Relaxed crystal structures

Mg2C3 (Pnnm), relaxed in r2SCAN:
{"group": "Pnnm", "cell": {"a": 5.263, "b": 6.401, "c": 3.718}, "sites": [["Mg", "4g", 0.3917, 0.209, 0], ["C", "2a", 0, 0, 0], ["C", "4g", 0.207, 0.8827, 0]]}

MgBe2O3 (Cmc21), relaxed in r2SCAN:
{"group": "Cmc2_1", "cell": {"a": 8.757, "b": 4.988, "c": 4.487}, "sites": [["Mg", "4a", 0, 0.3128, 0.98], ["Be", "8b", 0.175, 0.8379, 0.0052], ["O", "8b", 0.1929, 0.8586, 0.3685], ["O", "4a", 0, 0.2888, 0.4349]]}

MgB2ON2 (Cmc21), relaxed in r2SCAN:
{"group": "Cmc2_1", "cell": {"a": 9.394, "b": 4.753, "c": 4.259}, "sites": [["Mg", "4a", 0, 0.2885, 0.97], ["B", "8b", 0.2059, 0.858, 0.0432], ["N", "8b", 0.2087, 0.863, 0.3889], ["O", "4a", 0, 0.2718, 0.464]]}

MgBe2O3 (Cc), relaxed in r2SCAN:
{"group": "Cc", "cell": {"a": 4.923, "b": 8.691, "c": 4.871, "beta": 107.54}, "sites": [["Mg", "4a", 0, 0.0909, 0], ["Be", "4a", 0.0065, 0.4177, -0.0051], ["Be", "4a", -0.0055, 0.7433, -0.005], ["O", "4a", 0.4139, 0.0807, 0.1317], ["O", "4a", 0.3505, 0.3951, 0.0887], ["O", "4a", 0.3549, 0.7744, 0.1269]]}

MgBe2O3 (Pbcn), relaxed in r2SCAN:
{"group": "Pbcn", "cell": {"a": 8.824, "b": 5.004, "c": 4.447}, "sites": [["Mg", "4c", 0, 0.3129, 0.25], ["Be", "8d", 0.1761, 0.8387, 0.3054], ["O", "8d", 0.1945, 0.86, 0.6707], ["O", "4c", 0, 0.2884, 0.75]]}

MgBe2O3 (Pca21), relaxed in r2SCAN:
{"group": "Pca2_1", "cell": {"a": 4.775, "b": 9.255, "c": 4.377}, "sites": [["Mg", "4a", 0.547, 0.1032, 0.96], ["Be", "4a", 0.0886, 0.2843, 0.007], ["Be", "4a", 0.5819, 0.4293, 0.0024], ["O", "4a", 0.5303, 0.1105, 0.4382], ["O", "4a", 0.0953, 0.2935, 0.3764], ["O", "4a", 0.5897, 0.4234, 0.3795]]}
